Relaxed crystal structures

Mg2ZnS3 (Cc), relaxed in HSEsol:
{"group": "Cc", "cell": {"a": 6.78, "b": 11.778, "c": 6.77, "beta": 109.08}, "sites": [["Mg", "4a", 0, 0.0837, 0], ["Mg", "4a", 0.0009, 0.253, 0.5006], ["Zn", "4a", 0.0015, 0.4189, 0.0018], ["S", "4a", 0.3657, 0.4156, 0.1203], ["S", "4a", 0.3793, 0.2438, 0.6214], ["S", "4a", 0.3814, 0.0776, 0.1353]]}

Ba2ZnS3 (Pnma), relaxed in r2SCAN:
{"group": "Pnma", "cell": {"a": 12.094, "b": 4.215, "c": 12.666}, "sites": [["Ba", "4c", 0.0108, 0.25, 0.1744], ["Ba", "4c", 0.1733, 0.25, 0.5184], ["Zn", "4c", 0.2553, 0.25, 0.804], ["S", "4c", 0.1357, 0.25, 0.9465], ["S", "4c", 0.2753, 0.25, 0.2094], ["S", "4c", 0.4393, 0.25, 0.8601]]}

Mg2ZnO3 (P-3m1), relaxed in HSEsol:
{"group": "P-3m1", "cell": {"a": 2.969, "c": 7.249}, "sites": [["Mg", "2d", "1/3", "2/3", 0.3339], ["Zn", "1a", 0, 0, 0], ["O", "1b", 0, 0, 0.5], ["O", "2d", "1/3", "2/3", 0.829]]}

Ba2ZnO3 (Pnma), relaxed in r2SCAN:
{"group": "Pnma", "cell": {"a": 10.382, "b": 3.64, "c": 10.898}, "sites": [["Ba", "4c", 0.0105, 0.25, 0.1674], ["Ba", "4c", 0.1663, 0.25, 0.5278], ["Zn", "4c", 0.2572, 0.25, 0.8051], ["O", "4c", 0.1416, 0.25, 0.9455], ["O", "4c", 0.2731, 0.25, 0.2178], ["O", "4c", 0.4367, 0.25, 0.86]]}

ZnBe2S3 (Cc), relaxed in r2SCAN:
{"group": "Cc", "cell": {"a": 6.163, "b": 10.714, "c": 6.149, "beta": 109.04}, "sites": [["Zn", "4a", 0, 0.0865, 0], ["Be", "4a", -0.0005, 0.4167, 0.0016], ["Be", "4a", 0.0023, 0.2546, 0.5023], ["S", "4a", 0.1031, 0.4185, 0.3679], ["S", "4a", 0.1357, 0.2631, 0.87], ["S", "4a", 0.1407, 0.0961, 0.3951]]}
